Relaxed structures from a DFT study of CoCp(CO)2 adsorbed on amorphous SiO2 with 4.1 Si-CH3 per nm²

They can include metastable forms and reference structures, such as a clean host or a free molecule. Learned potentials proposed many of the starting structures, and made any amorphous part.

A slab (C13CoH29O56Si29), relaxed in r2SCAN+rVV10 with the first 34 atoms held:
128
Lattice="12.0481 0 0 -0.1842 12.0409 0 0 0 32" pbc="T T F"
H 6.495 8.504 5
H 1.397 2.37 5.221
H 5.891 4.253 5.189
H 11.44 11.547 5.236
O 0.269 11.591 5.618
O 0.771 2.226 5.933
O 8.161 3.645 6.092
H 10.633 4.226 6.212
Si 6.606 3.958 6.436
Si 6.571 8.685 6.449
Si 0.771 0.764 6.654
O 7.192 10.182 6.744
H 2.94 4.14 6.884
Si 9.444 3.98 7.027
O 5.941 2.668 7.147
O 7.549 7.546 7.092
O 5.076 8.57 7.086
O 2.237 0.405 7.21
O 6.488 5.182 7.481
O 9.145 0.083 7.704
O 11.695 0.874 7.784
O 9.067 5.368 7.81
O 3.884 10.753 7.875
O 9.703 2.679 7.951
Si 7.654 6.183 7.968
Si 7.948 10.878 8
Si 3.326 0.06 8.346
Si 10.2 1.178 8.301
Si 4.285 9.267 8.312
O 8.806 9.659 8.647
O 2.967 8.441 8.835
O 6.863 11.426 9.101
O 5.329 9.28 9.562
O 2.308 11.819 9.685
Si 2.996 4.308 8.337
O 2.979 5.901 8.488
O 4.468 1.167 8.663
Si 5.358 2.521 8.669
O 4.366 3.747 8.984
O 1.781 3.628 9.178
O 7.327 6.456 9.526
Si 2.849 7.034 9.603
O 6.515 2.633 9.819
O 10.336 1.079 9.902
Si 9.226 9.477 10.201
O 1.431 6.816 10.365
O 10.716 10.02 10.415
O 11.715 3.256 10.597
O 4.149 7.038 10.582
Si 1.284 3.341 10.694
O 9.038 7.969 10.719
Si 7.113 11.457 10.71
O 9.032 3.133 10.835
Si 10.449 2.314 10.948
Si 4.985 8.401 10.919
Si 7.576 2.412 11.029
Si 7.696 7.084 10.965
Si 2.022 0.322 11.123
O 7.924 0.845 11.053
O 8.219 10.363 11.091
O 1.987 1.958 11.226
O 0.332 11.869 11.331
O 6.427 7.969 11.515
O 1.648 4.59 11.698
Si 11.482 10.593 11.712
Si 1.184 6.158 11.836
O 5.897 11.227 11.751
O 3.982 9.259 11.858
O 8.041 5.98 12.07
O 0.41 9.371 12.126
O 2.794 11.67 12.239
O 10.761 1.741 12.419
O 7.07 2.721 12.547
O 11.736 6.208 12.477
O 4.597 4.894 12.76
O 1.966 7.206 12.827
O 10.434 11.15 12.835
Si 3.391 10.32 12.933
H 8.955 3.481 13.241
H 10.447 4.345 13.168
Si 1.184 8.575 13.307
Si 6.006 11.197 13.411
Si 10.325 0.598 13.49
H 3.294 1.672 13.512
Si 8.577 5.854 13.615
C 9.513 4.263 13.726
C 4.171 4.486 13.747
H 8.305 10.286 13.688
O 8.76 0.915 13.795
H 7.053 9.058 13.772
O 6.22 0.682 13.94
Si 7.384 1.799 13.892
O 9.704 7.018 13.942
O 2.278 9.603 13.87
O 4.565 10.695 13.949
Si 11.295 6.729 14.001
H 1.057 3.058 14.103
C 7.306 10.079 14.061
O 0.031 8.131 14.342
C 3.011 2.023 14.49
H 6.644 7.014 14.577
H 9.745 3.959 14.743
H 6.446 5.271 14.681
C 1.821 2.764 14.807
C 7.169 6.078 14.781
H 0.283 0.499 14.916
C 11.266 0.685 15.063
Co 3.53 3.864 15.215
H 11.625 4.562 15.238
H 7.312 10.13 15.153
C 11.882 5.61 15.344
H 0.924 5.689 15.386
C 7.256 2.702 15.488
H 11.155 1.653 15.555
H 6.265 3.157 15.572
H 4.69 1.281 15.75
C 3.763 1.824 15.681
H 8.002 3.465 15.676
H 10.703 11.957 15.741
H 7.508 6.105 15.819
C 3.97 5.253 16.122
C 1.871 3.065 16.181
H 7.336 1.946 16.274
H 11.494 5.973 16.299
C 3.083 2.501 16.717
H 1.155 3.643 16.742
O 4.254 6.189 16.73
H 3.41 2.588 17.742

A slab (C13CoH29O56Si29), relaxed in r2SCAN+rVV10 with the first 34 atoms held:
128
Lattice="12.0481 0 0 -0.1842 12.0409 0 0 0 32" pbc="T T F"
H 6.495 8.504 5
H 1.397 2.37 5.221
H 5.891 4.253 5.189
H 11.44 11.547 5.236
O 0.269 11.591 5.618
O 0.771 2.226 5.933
O 8.161 3.645 6.092
H 10.633 4.226 6.212
Si 6.606 3.958 6.436
Si 6.571 8.685 6.449
Si 0.771 0.764 6.654
O 7.192 10.182 6.744
H 2.94 4.14 6.884
Si 9.444 3.98 7.027
O 5.941 2.668 7.147
O 7.549 7.546 7.092
O 5.076 8.57 7.086
O 2.237 0.405 7.21
O 6.488 5.182 7.481
O 9.145 0.083 7.704
O 11.695 0.874 7.784
O 9.067 5.368 7.81
O 3.884 10.753 7.875
O 9.703 2.679 7.951
Si 7.654 6.183 7.968
Si 7.948 10.878 8
Si 3.326 0.06 8.346
Si 10.2 1.178 8.301
Si 4.285 9.267 8.312
O 8.806 9.659 8.647
O 2.967 8.441 8.835
O 6.863 11.426 9.101
O 5.329 9.28 9.562
O 2.308 11.819 9.685
Si 2.997 4.306 8.338
O 2.98 5.899 8.487
O 4.469 1.166 8.663
Si 5.359 2.521 8.669
O 4.368 3.747 8.983
O 1.783 3.626 9.18
O 7.323 6.458 9.524
Si 2.851 7.033 9.601
O 6.517 2.633 9.819
O 10.335 1.076 9.902
Si 9.225 9.476 10.201
O 1.432 6.82 10.361
O 10.716 10.016 10.415
O 11.715 3.249 10.596
O 4.15 7.038 10.583
Si 1.283 3.339 10.695
O 9.037 7.968 10.719
Si 7.112 11.456 10.71
O 9.034 3.13 10.837
Si 10.449 2.308 10.95
Si 4.985 8.401 10.919
Si 7.578 2.411 11.029
Si 7.694 7.084 10.963
Si 2.021 0.321 11.123
O 7.926 0.844 11.05
O 8.217 10.362 11.091
O 1.987 1.957 11.232
O 0.33 11.868 11.328
O 6.427 7.97 11.516
O 1.637 4.593 11.696
Si 11.484 10.59 11.711
Si 1.177 6.161 11.828
O 5.897 11.231 11.754
O 3.983 9.256 11.86
O 8.035 5.974 12.064
O 0.415 9.371 12.126
O 2.788 11.662 12.239
O 10.762 1.735 12.422
O 7.074 2.717 12.549
O 11.722 6.227 12.451
O 4.623 4.702 12.591
O 1.96 7.199 12.829
O 10.437 11.143 12.835
Si 3.388 10.314 12.935
H 10.429 4.356 13.112
H 8.96 3.466 13.264
Si 1.18 8.57 13.309
Si 6.002 11.2 13.415
Si 10.324 0.59 13.489
H 3.46 1.486 13.619
C 4.194 4.358 13.601
Si 8.571 5.848 13.608
C 9.522 4.266 13.711
H 8.298 10.28 13.69
O 8.757 0.902 13.789
H 7.04 9.057 13.774
O 6.219 0.684 13.949
Si 7.388 1.795 13.892
O 9.693 7.016 13.937
O 2.277 9.594 13.873
O 4.559 10.699 13.95
H 1.138 2.793 14.037
Si 11.286 6.729 13.982
C 7.298 10.077 14.064
O 0.021 8.127 14.338
C 3.138 1.916 14.553
H 6.405 5.29 14.615
H 6.668 7.028 14.596
H 9.805 3.987 14.723
C 1.902 2.611 14.778
C 7.154 6.065 14.765
H 0.264 0.457 14.943
H 11.828 4.515 14.997
C 11.251 0.676 15.072
Co 3.536 3.845 15.103
H 7.306 10.128 15.155
C 11.874 5.56 15.285
H 11.159 1.653 15.55
C 7.29 2.709 15.485
H 0.868 5.803 15.503
H 6.327 3.219 15.566
H 8.079 3.43 15.668
C 3.874 1.875 15.771
H 7.474 6.033 15.809
H 10.657 11.967 15.755
H 4.826 1.393 15.908
C 3.825 5.362 15.852
C 1.907 3.045 16.118
H 11.3 5.693 16.207
H 7.331 1.955 16.276
O 3.997 6.39 16.342
H 1.148 3.629 16.61
C 3.137 2.605 16.726
H 3.435 2.808 17.743

A slab (C13CoH29O56Si29), relaxed in r2SCAN+rVV10 with the first 34 atoms held:
128
Lattice="12.0481 0 0 -0.1842 12.0409 0 0 0 32" pbc="T T F"
H 6.495 8.504 5
H 1.397 2.37 5.221
H 5.891 4.253 5.189
H 11.44 11.547 5.236
O 0.269 11.591 5.618
O 0.771 2.226 5.933
O 8.161 3.645 6.092
H 10.633 4.226 6.212
Si 6.606 3.958 6.436
Si 6.571 8.685 6.449
Si 0.771 0.764 6.654
O 7.192 10.182 6.744
H 2.94 4.14 6.884
Si 9.444 3.98 7.027
O 5.941 2.668 7.147
O 7.549 7.546 7.092
O 5.076 8.57 7.086
O 2.237 0.405 7.21
O 6.488 5.182 7.481
O 9.145 0.083 7.704
O 11.695 0.874 7.784
O 9.067 5.368 7.81
O 3.884 10.753 7.875
O 9.703 2.679 7.951
Si 7.654 6.183 7.968
Si 7.948 10.878 8
Si 3.326 0.06 8.346
Si 10.2 1.178 8.301
Si 4.285 9.267 8.312
O 8.806 9.659 8.647
O 2.967 8.441 8.835
O 6.863 11.426 9.101
O 5.329 9.28 9.562
O 2.308 11.819 9.685
Si 2.998 4.31 8.337
O 2.991 5.903 8.487
O 4.47 1.165 8.661
Si 5.358 2.519 8.667
O 4.365 3.744 8.986
O 1.779 3.639 9.177
O 7.324 6.462 9.523
Si 2.848 7.034 9.602
O 6.514 2.632 9.817
O 10.339 1.084 9.901
Si 9.23 9.481 10.2
O 1.421 6.812 10.349
O 10.719 10.032 10.411
O 11.715 3.267 10.595
O 4.143 7.038 10.593
Si 1.284 3.345 10.693
O 9.043 7.973 10.717
Si 7.113 11.454 10.71
O 9.028 3.135 10.828
Si 10.449 2.322 10.942
Si 4.982 8.405 10.922
O 7.926 0.842 11.05
Si 7.577 2.409 11.025
Si 7.7 7.09 10.96
Si 2.033 0.327 11.13
O 8.221 10.362 11.09
O 1.99 1.964 11.219
O 0.343 11.869 11.341
O 6.426 7.968 11.514
O 1.655 4.598 11.698
Si 11.483 10.599 11.713
Si 1.17 6.164 11.823
O 5.899 11.22 11.751
O 3.976 9.264 11.855
O 8.047 5.975 12.053
O 0.39 9.365 12.134
O 2.804 11.68 12.247
O 10.756 1.749 12.411
O 7.063 2.715 12.541
O 11.726 6.199 12.473
O 1.953 7.211 12.808
O 10.432 11.157 12.832
Si 3.388 10.322 12.937
H 10.431 4.336 13.15
H 8.951 3.459 13.254
Si 1.174 8.572 13.31
Si 6.007 11.187 13.412
Si 10.33 0.607 13.483
H 3.883 2.296 13.601
Si 8.564 5.838 13.604
C 9.506 4.253 13.721
H 8.309 10.286 13.687
O 8.764 0.914 13.796
H 7.062 9.052 13.771
O 6.223 0.672 13.936
Si 7.384 1.792 13.888
O 9.691 6.999 13.949
O 2.267 9.605 13.866
Si 11.286 6.712 14.002
O 4.569 10.679 13.952
H 1.63 3.669 14.09
C 7.311 10.074 14.06
O 0.027 8.11 14.346
C 3.341 2.305 14.534
H 6.337 5.307 14.46
H 6.663 7.03 14.589
H 9.754 3.966 14.74
C 7.106 6.039 14.714
H 0.326 0.625 14.84
C 2.135 3.037 14.803
C 11.304 0.727 15.032
H 11.745 4.507 15.099
O 3.724 6.429 15.238
H 7.318 10.126 15.151
C 11.847 5.561 15.336
H 11.139 1.681 15.534
C 7.239 2.709 15.468
H 6.254 3.18 15.518
C 3.675 5.326 15.564
H 0.849 5.766 15.555
C 3.698 1.636 15.715
H 7.99 3.464 15.668
H 10.828 11.969 15.717
H 7.36 5.917 15.769
H 4.571 1.018 15.85
C 1.721 2.771 16.143
Co 3.575 3.7 16.098
H 7.28 1.967 16.27
H 11.284 5.764 16.251
H 0.853 3.169 16.641
C 2.704 1.932 16.716
C 4.647 3.994 17.403
H 2.717 1.573 17.733
O 5.371 4.195 18.275

A slab (C13CoH29O56Si29), relaxed in r2SCAN+rVV10 with the first 34 atoms held:
128
Lattice="12.0481 0 0 -0.1842 12.0409 0 0 0 32" pbc="T T F"
H 6.495 8.504 5
H 1.397 2.37 5.221
H 5.891 4.253 5.189
H 11.44 11.547 5.236
O 0.269 11.591 5.618
O 0.771 2.226 5.933
O 8.161 3.645 6.092
H 10.633 4.226 6.212
Si 6.606 3.958 6.436
Si 6.571 8.685 6.449
Si 0.771 0.764 6.654
O 7.192 10.182 6.744
H 2.94 4.14 6.884
Si 9.444 3.98 7.027
O 5.941 2.668 7.147
O 7.549 7.546 7.092
O 5.076 8.57 7.086
O 2.237 0.405 7.21
O 6.488 5.182 7.481
O 9.145 0.083 7.704
O 11.695 0.874 7.784
O 9.067 5.368 7.81
O 3.884 10.753 7.875
O 9.703 2.679 7.951
Si 7.654 6.183 7.968
Si 7.948 10.878 8
Si 3.326 0.06 8.346
Si 10.2 1.178 8.301
Si 4.285 9.267 8.312
O 8.806 9.659 8.647
O 2.967 8.441 8.835
O 6.863 11.426 9.101
O 5.329 9.28 9.562
O 2.308 11.819 9.685
Si 2.999 4.309 8.337
O 2.997 5.902 8.481
O 4.47 1.165 8.661
Si 5.359 2.518 8.668
O 4.366 3.743 8.986
O 1.781 3.641 9.181
O 7.324 6.461 9.523
Si 2.852 7.032 9.598
O 6.515 2.63 9.818
O 10.338 1.081 9.9
Si 9.23 9.479 10.199
O 1.425 6.807 10.343
O 10.719 10.026 10.411
O 11.714 3.262 10.595
O 4.146 7.035 10.589
Si 1.283 3.341 10.695
O 9.043 7.97 10.716
Si 7.113 11.451 10.71
O 9.027 3.132 10.832
Si 10.448 2.317 10.944
Si 4.982 8.403 10.921
O 7.927 0.839 11.049
Si 7.576 2.405 11.027
Si 7.7 7.088 10.961
Si 2.031 0.323 11.131
O 8.22 10.359 11.09
O 1.988 1.96 11.222
O 0.342 11.863 11.338
O 6.426 7.967 11.514
O 1.649 4.593 11.702
Si 11.484 10.592 11.713
Si 1.168 6.161 11.816
O 5.9 11.219 11.753
O 3.975 9.259 11.854
O 8.046 5.975 12.055
O 0.392 9.36 12.136
O 2.801 11.674 12.248
O 10.757 1.741 12.412
O 11.716 6.211 12.448
O 7.059 2.706 12.543
O 1.951 7.202 12.807
O 10.434 11.149 12.832
Si 3.386 10.316 12.938
H 10.42 4.332 13.125
H 8.949 3.445 13.263
Si 1.173 8.563 13.311
Si 6.006 11.181 13.414
Si 10.329 0.598 13.482
Si 8.562 5.829 13.606
H 3.983 2.13 13.722
C 9.507 4.245 13.714
H 8.307 10.274 13.685
O 8.761 0.902 13.789
H 7.057 9.043 13.771
O 6.222 0.664 13.946
Si 7.384 1.783 13.89
O 2.268 9.596 13.867
Si 11.289 6.699 13.988
O 9.693 6.983 13.959
O 4.567 10.674 13.953
H 1.737 3.557 14.074
C 7.309 10.064 14.06
O 0.026 8.097 14.346
H 6.335 5.296 14.46
C 3.403 2.181 14.63
H 6.662 7.018 14.595
H 9.778 3.966 14.73
C 7.104 6.027 14.716
C 2.202 2.939 14.826
H 0.317 0.612 14.852
C 11.294 0.718 15.036
H 11.84 4.471 14.967
H 7.318 10.114 15.151
C 11.88 5.511 15.276
O 3.704 6.35 15.292
H 11.129 1.674 15.535
C 7.251 2.7 15.471
H 6.263 3.165 15.53
H 0.867 5.756 15.525
C 3.673 5.248 15.625
H 8 3.46 15.662
H 10.81 11.963 15.721
C 3.702 1.548 15.849
H 7.358 5.901 15.771
H 4.561 0.926 16.041
C 1.727 2.72 16.158
Co 3.596 3.621 16.159
H 11.294 5.619 16.192
H 7.304 1.958 16.272
H 0.846 3.148 16.604
C 2.668 1.885 16.797
C 4.684 3.917 17.451
H 2.632 1.558 17.824
O 5.42 4.118 18.313

A slab (C13CoH29O56Si29), relaxed in r2SCAN+rVV10 with the first 34 atoms held:
128
Lattice="12.0481 0 0 -0.1842 12.0409 0 0 0 32" pbc="T T F"
H 6.495 8.504 5
H 1.397 2.37 5.221
H 5.891 4.253 5.189
H 11.44 11.547 5.236
O 0.269 11.591 5.618
O 0.771 2.226 5.933
O 8.161 3.645 6.092
H 10.633 4.226 6.212
Si 6.606 3.958 6.436
Si 6.571 8.685 6.449
Si 0.771 0.764 6.654
O 7.192 10.182 6.744
H 2.94 4.14 6.884
Si 9.444 3.98 7.027
O 5.941 2.668 7.147
O 7.549 7.546 7.092
O 5.076 8.57 7.086
O 2.237 0.405 7.21
O 6.488 5.182 7.481
O 9.145 0.083 7.704
O 11.695 0.874 7.784
O 9.067 5.368 7.81
O 3.884 10.753 7.875
O 9.703 2.679 7.951
Si 7.654 6.183 7.968
Si 7.948 10.878 8
Si 3.326 0.06 8.346
Si 10.2 1.178 8.301
Si 4.285 9.267 8.312
O 8.806 9.659 8.647
O 2.967 8.441 8.835
O 6.863 11.426 9.101
O 5.329 9.28 9.562
O 2.308 11.819 9.685
Si 2.996 4.305 8.337
O 2.995 5.899 8.485
O 4.47 1.163 8.658
Si 5.357 2.517 8.666
O 4.365 3.743 8.986
O 1.778 3.63 9.174
O 7.328 6.46 9.526
Si 2.853 7.031 9.598
O 6.515 2.626 9.813
O 10.334 1.079 9.9
Si 9.238 9.484 10.199
O 1.428 6.813 10.345
O 10.721 10.033 10.431
O 11.713 3.262 10.597
O 4.154 7.035 10.585
Si 1.285 3.336 10.693
O 9.05 7.972 10.716
Si 7.109 11.445 10.713
O 9.022 3.132 10.821
Si 10.444 2.319 10.938
Si 4.979 8.411 10.92
Si 7.573 2.401 11.024
Si 7.701 7.105 10.956
Si 2.031 0.316 11.135
O 7.916 0.834 11.063
O 8.224 10.359 11.087
O 1.981 1.951 11.217
O 0.344 11.851 11.36
O 6.429 7.981 11.51
O 1.665 4.592 11.686
Si 11.472 10.594 11.747
Si 1.177 6.154 11.814
O 5.901 11.188 11.755
O 3.963 9.251 11.854
O 8.027 5.993 12.068
O 0.354 9.349 12.189
O 2.802 11.665 12.25
O 10.733 1.745 12.407
O 11.725 6.192 12.444
O 7.059 2.719 12.536
H 5.469 6.16 12.845
O 1.955 7.197 12.808
Si 3.381 10.307 12.945
O 10.417 11.168 12.857
H 10.448 4.274 13.15
H 8.963 3.405 13.25
Si 1.169 8.545 13.34
Si 6.002 11.172 13.42
Si 10.314 0.623 13.502
H 5.547 4.562 13.54
Si 8.613 5.79 13.568
H 8.267 10.155 13.563
C 9.515 4.204 13.709
O 8.752 0.944 13.839
C 5.267 5.597 13.761
O 6.206 0.664 13.919
Si 7.349 1.796 13.893
O 2.262 9.59 13.874
H 4.202 5.654 13.968
Si 11.321 6.645 14.001
O 9.717 6.935 13.962
O 4.567 10.654 13.955
H 6.977 9.056 14.088
C 7.324 10.093 14.1
O 0.036 8.047 14.376
H 9.751 3.942 14.737
O 7.421 5.917 14.671
H 0.345 0.673 14.791
H -0.037 4.405 14.854
C 6.095 6.132 14.883
C 11.332 0.79 15.022
H 7.501 10.369 15.143
C 11.915 5.415 15.248
C 7.138 2.75 15.45
H 11.191 1.766 15.49
H 6.109 3.113 15.511
H 7.795 3.601 15.593
H 0.848 5.744 15.593
H 11.066 0.023 15.751
O 2.836 7.101 15.814
C 3.972 7.013 16.009
H 11.257 5.381 16.119
H 7.284 2.053 16.279
H 8.195 8.072 16.292
Co 5.631 6.94 16.391
C 7.415 7.806 16.989
H 6.154 9.647 17.101
H 7.89 5.669 17.445
C 6.341 8.63 17.406
C 7.251 6.524 17.6
C 5.511 7.853 18.266
C 6.081 6.554 18.4
H 4.585 8.183 18.712
H 5.678 5.738 18.977
